Relaxed structures from a DFT study of the gas-phase ligand exchange Si(OCH3)4 + Al(CH3)3 → Si(CH3)(OCH3)3 + Al(CH3O)(CH3)2

They can include metastable forms and fragments. Learned potentials proposed many of the starting structures.

A free molecule (4 C, 12 H, 3 O and 1 Si atoms, singlet), relaxed in ωB97X-D3(BJ):
20
pbc="F F F"
C 1.354 -0.856 2.13
H 2.197 -0.972 1.43
H 1.478 0.097 2.675
H 1.381 -1.678 2.862
O 0.112 -0.904 1.45
Si -0.294 0.127 0.248
C -0.755 1.814 0.853
H 0.078 2.274 1.407
H -1.625 1.754 1.524
H -1.018 2.479 0.016
O -1.599 -0.481 -0.525
C -1.615 -1.8 -1.047
H -0.786 -1.96 -1.759
H -1.531 -2.546 -0.24
H -2.568 -1.953 -1.577
O 1.019 0.18 -0.744
C 1.032 0.951 -1.931
H 1.964 0.74 -2.477
H 0.998 2.033 -1.709
H 0.178 0.703 -2.585

The products' complex (1 Al, 7 C, 21 H, 4 O and 1 Si atoms, singlet), relaxed in ωB97X-D3(BJ):
34
pbc="F F F"
C -0.335 -3.936 -0.252
H 0.359 -4.787 -0.328
H -1.026 -3.975 -1.114
H -0.925 -4.036 0.674
O 0.421 -2.739 -0.247
Si -0.297 -1.263 -0.18
O -0.829 1.447 0.013
C -1.657 2.259 -0.77
H -2.695 1.877 -0.756
H -1.69 3.3 -0.396
H -1.332 2.298 -1.829
O -1.281 -1.344 1.106
C -2.392 -0.543 1.467
H -2.961 -0.218 0.581
H -2.062 0.355 2.007
H -3.049 -1.147 2.112
O 1.088 -0.318 0.106
C 2.306 -0.874 0.64
H 2.149 -1.181 1.684
H 2.612 -1.736 0.037
H 3.073 -0.089 0.598
Al 0.904 1.598 0.21
C 1.504 2.047 2.025
H 1.049 1.386 2.784
H 1.207 3.078 2.288
H 2.599 1.996 2.157
C 1.862 2.317 -1.347
H 1.762 3.415 -1.417
H 2.946 2.109 -1.303
H 1.492 1.901 -2.3
C -1.083 -0.861 -1.803
H -2.054 -0.364 -1.68
H -1.23 -1.782 -2.389
H -0.434 -0.187 -2.381

The reactants' complex (1 Al, 7 C, 21 H, 4 O and 1 Si atoms, singlet), relaxed in ωB97X-D3(BJ):
34
pbc="F F F"
C 0.771 1.677 -1.31
H -0.019 2.135 -1.917
H 1.287 2.441 -0.717
H 1.494 1.155 -1.952
O 0.175 0.736 -0.383
Si -0.819 -0.469 -0.99
O -1.561 0.254 -2.239
C -2.398 -0.462 -3.139
H -1.829 -1.246 -3.662
H -2.794 0.249 -3.878
H -3.243 -0.93 -2.607
O -1.816 -0.948 0.186
C -2.635 -0.054 0.932
H -2.04 0.771 1.354
H -3.09 -0.619 1.758
H -3.433 0.364 0.297
O 0.015 -1.731 -1.548
C 0.601 -2.78 -0.785
H 1.492 -2.419 -0.25
H -0.118 -3.183 -0.055
H 0.897 -3.579 -1.481
Al 1.225 0.674 1.338
C 0.464 -0.813 2.388
H 0.424 -1.792 1.887
H 1.128 -0.942 3.265
H -0.542 -0.612 2.79
C 0.833 2.475 2.051
H 1.216 2.555 3.085
H -0.253 2.675 2.11
H 1.287 3.311 1.49
C 3.03 0.338 0.6
H 3.723 0.044 1.41
H 3.043 -0.489 -0.132
H 3.485 1.214 0.104
